Relaxed structures from a DFT study of ZrCl4 adsorbed on bare anatase TiO2(101)

They can include metastable forms and reference structures, such as a clean host or a free molecule. Learned potentials proposed many of the starting structures, and made any amorphous part.

A slab (Cl4O96Ti48Zr), relaxed in r2SCAN+rVV10 with the first 36 atoms held:
149
Lattice="11.3252 0 0 0 10.2475 0 0 0 34" pbc="T T F"
O 3.773 1.525 5
O 7.548 1.525 5
O 11.323 1.525 5
O 1.885 6.649 5
O 5.661 6.649 5
O 9.436 6.649 5
O 1.886 3.627 5.66
O 5.661 3.627 5.66
O 9.436 3.627 5.66
O 3.773 8.751 5.66
O 7.548 8.751 5.66
O 11.323 8.751 5.66
Ti 3.774 3.12 5.878
Ti 7.549 3.12 5.878
Ti 11.324 3.12 5.878
Ti 1.886 8.243 5.878
Ti 5.661 8.243 5.878
Ti 9.436 8.243 5.878
Ti 3.773 0.345 6.408
Ti 7.548 0.345 6.408
Ti 11.323 0.345 6.408
O 3.773 5.083 6.402
O 7.548 5.083 6.402
O 11.323 5.083 6.402
Ti 1.885 5.469 6.408
Ti 5.66 5.469 6.408
Ti 9.435 5.469 6.408
O 1.886 10.207 6.402
O 5.661 10.207 6.402
O 9.436 10.207 6.402
O 3.773 2.171 7.378
O 7.549 2.171 7.378
O 11.324 2.171 7.378
O 1.886 7.295 7.378
O 5.661 7.295 7.378
O 9.436 7.295 7.378
O 1.885 5.042 8.45
O 5.662 5.041 8.45
O 3.772 10.164 8.45
O 9.435 5.039 8.457
O 7.549 10.165 8.452
O 11.324 10.162 8.46
Ti 0 1.658 9.319
Ti 3.773 1.671 9.32
Ti 7.546 1.671 9.32
Ti 1.885 6.796 9.319
Ti 5.661 6.796 9.32
Ti 9.438 6.791 9.312
O 1.885 2.069 9.371
O 5.661 2.072 9.369
O 9.436 2.069 9.372
O 3.773 7.195 9.369
O 7.551 7.193 9.371
O 11.322 7.193 9.374
O 3.773 3.566 9.944
O 7.549 3.564 9.947
O 11.322 3.565 9.94
O 1.884 8.689 9.947
O 5.662 8.69 9.944
O 9.437 8.687 9.945
Ti 1.882 3.949 9.99
Ti 9.439 3.937 10.004
Ti 5.66 3.952 9.991
Ti 3.773 9.075 9.991
Ti 7.551 9.074 9.993
Ti 11.322 9.069 10.017
O 3.775 0.611 10.839
O 7.552 0.614 10.844
O 1.884 5.738 10.842
O 5.661 5.737 10.84
O 9.442 5.732 10.848
O 11.317 0.611 10.852
O 1.87 3.536 11.952
O 5.668 3.539 11.96
O 9.441 3.523 11.982
O 3.769 8.66 11.959
O 7.556 8.661 11.958
O 11.321 8.651 11.983
Ti 0.002 0.181 12.816
Ti 3.773 0.198 12.808
Ti 7.541 0.201 12.809
Ti 1.888 5.328 12.802
Ti 5.661 5.325 12.808
Ti 9.441 5.327 12.775
O 1.883 0.584 12.855
O 5.662 0.585 12.859
O 9.436 0.588 12.876
O 3.775 5.712 12.855
O 7.554 5.713 12.851
O 11.322 5.706 12.876
O 3.775 2.083 13.402
O 5.662 7.207 13.42
O 7.545 2.072 13.455
O 11.322 2.07 13.477
Ti 9.438 2.447 13.529
Ti 1.886 2.476 13.477
Ti 5.658 2.484 13.488
O 1.887 7.198 13.452
O 9.438 7.195 13.457
Ti 3.775 7.606 13.49
Ti 7.551 7.599 13.481
Ti 11.324 7.588 13.549
O 1.903 4.239 14.332
O 5.673 4.245 14.348
O 3.773 9.366 14.346
O 7.55 9.362 14.343
O 9.424 4.248 14.35
O -0.001 9.363 14.359
O 1.95 2.006 15.416
O 5.615 2.006 15.431
O 3.797 7.125 15.435
O 7.509 7.131 15.424
O 9.401 2.029 15.509
O 0.01 7.132 15.49
Ti 9.457 3.91 16.266
O 0.006 4.278 16.302
Ti 5.664 3.831 16.396
Ti 1.88 3.86 16.355
O 3.778 4.222 16.387
O 7.557 4.211 16.405
Ti 3.77 8.946 16.401
Ti 0.03 8.951 16.387
Ti 7.52 8.968 16.37
O 1.896 9.342 16.38
O 5.654 9.346 16.381
O 9.435 9.402 16.382
Ti 1.897 1.075 16.924
Ti 5.638 1.063 16.935
Ti 3.782 6.175 16.939
Ti 7.537 6.194 16.933
Ti 9.429 0.971 17.014
O 0.027 0.584 17.075
O 7.523 0.583 17.087
O 1.907 5.693 17.122
O 9.417 5.71 17.065
Ti 0.008 6.189 17.073
O 3.769 0.547 17.175
O 5.665 5.668 17.166
O 1.799 2.687 17.775
O 5.668 2.66 17.806
O 3.776 7.782 17.806
O 7.555 7.804 17.785
O 11.324 7.842 17.834
O 9.629 2.791 17.858
Cl 9.439 0.409 19.474
Cl 11.231 5.069 19.47
Zr 10.265 2.797 19.775
Cl 0.843 1.951 20.867
Cl 8.569 3.438 21.232
